Relaxed structures: P-4m2 InGaP2(100) [zincblende (110)] on Fd-3m Ge(110)

1 cell of InGaP2(100) on 1 of Ge(110), with [010] along [1-10]; the film is strained by +0.4% and −0.9% in the plane and +0.4% along its normal. The learned potential PET-MAD placed the film on the substrate, for up to three pairs of terminations. DFT then relaxed up to 6 Å on each side of the interface, with the rest of the substrate held and the rest of the film rigid, and the same atoms of each slab alone.

The strained slab of P-4m2 InGaP2(100) [zincblende (110)] alone (6 Ga, 6 In and 12 P atoms), relaxed in r2SCAN+rVV10:
24
Lattice="4.0008 0 0 0 5.658 0 0 0 35.84" pbc="T T F"
P 3.997 1.703 6.691
Ga 1.996 0.677 7.409
In 3.998 3.11 8.836
P 1.998 4.645 9.024
P 3.996 1.621 10.929
Ga 1.996 0.317 11.005
In 3.993 3.124 12.97
P 1.994 4.664 12.97
Ga 1.991 0.296 14.97
P 3.994 1.585 14.971
In 3.993 3.124 16.971
P 1.994 4.664 16.971
Ga 1.991 0.296 18.97
P 3.994 1.585 18.971
In 3.993 3.124 20.971
P 1.994 4.664 20.972
Ga 1.991 0.296 22.971
P 3.994 1.585 22.972
In 3.996 3.138 24.945
P 1.996 4.686 24.978
Ga 2 0.305 27.014
P 4 1.605 26.984
In 3.994 3.525 28.576
P 1.996 4.873 29.134

The interface (6 Ga, 22 Ge, 2 H, 6 In and 12 P atoms), relaxed in r2SCAN+rVV10:
48
Lattice="4.0008 0 0 0 5.658 0 0 0 60.48" pbc="T T F"
H 0.011 1.942 7.475
H 2.002 5.136 7.472
Ge 0.004 2.852 8.717
Ge 2.004 4.229 8.717
Ge 2.004 0.001 10.689
Ge 0.004 1.418 10.688
Ge 0.002 2.829 12.691
Ge 2.003 4.246 12.691
Ge 2 0 14.692
Ge 0 1.415 14.692
Ge 0 2.829 16.692
Ge 2 4.244 16.692
Ge 2 0 18.692
Ge 0 1.415 18.692
Ge 0 2.829 20.693
Ge 2 4.244 20.693
Ge 2 0 22.693
Ge 0 1.415 22.693
Ge 3.999 2.825 24.716
Ge 1.999 4.239 24.673
Ge 3.998 1.406 26.736
Ge 1.997 5.654 26.653
Ge 3.996 2.9 28.713
Ge 1.996 4.298 28.659
In 1.994 0.228 30.702
P 3.994 1.776 30.798
Ga 3.991 3.131 32.768
P 1.991 4.416 32.76
In 1.99 0.291 34.759
P 3.99 1.824 34.76
Ga 3.988 3.122 36.759
P 1.989 4.411 36.76
In 1.989 0.292 38.76
P 3.991 1.832 38.76
Ga 3.988 3.122 40.76
P 1.989 4.411 40.761
In 1.989 0.292 42.761
P 3.991 1.832 42.761
Ga 3.988 3.122 44.761
P 1.989 4.411 44.762
In 1.989 0.292 46.762
P 3.991 1.832 46.762
Ga 3.993 3.146 48.725
P 1.993 4.447 48.794
P 3.997 1.816 50.704
In 1.998 0.285 50.881
Ga 3.99 3.488 52.33
P 1.992 4.527 53.025

The strained slab of P-4m2 InGaP2(100) [zincblende (110)] alone (6 Ga, 6 In and 12 P atoms), relaxed in r2SCAN+rVV10:
24
Lattice="4.0008 0 0 0 5.658 0 0 0 35.84" pbc="T T F"
P 3.982 2.04 6.705
In 1.982 0.685 7.257
Ga 3.984 3.116 8.816
P 1.983 4.423 8.85
In 1.982 0.304 10.882
P 3.983 1.851 10.862
Ga 3.981 3.125 12.868
P 1.982 4.414 12.869
In 1.981 0.295 14.869
P 3.983 1.835 14.869
Ga 3.981 3.125 16.869
P 1.982 4.414 16.869
In 1.981 0.295 18.869
P 3.983 1.835 18.87
Ga 3.981 3.125 20.869
P 1.982 4.414 20.87
In 1.981 0.295 22.87
P 3.983 1.835 22.871
Ga 3.986 3.149 24.834
P 1.986 4.45 24.903
P 3.99 1.819 26.813
In 1.99 0.288 26.989
Ga 3.983 3.491 28.438
P 1.984 4.53 29.134
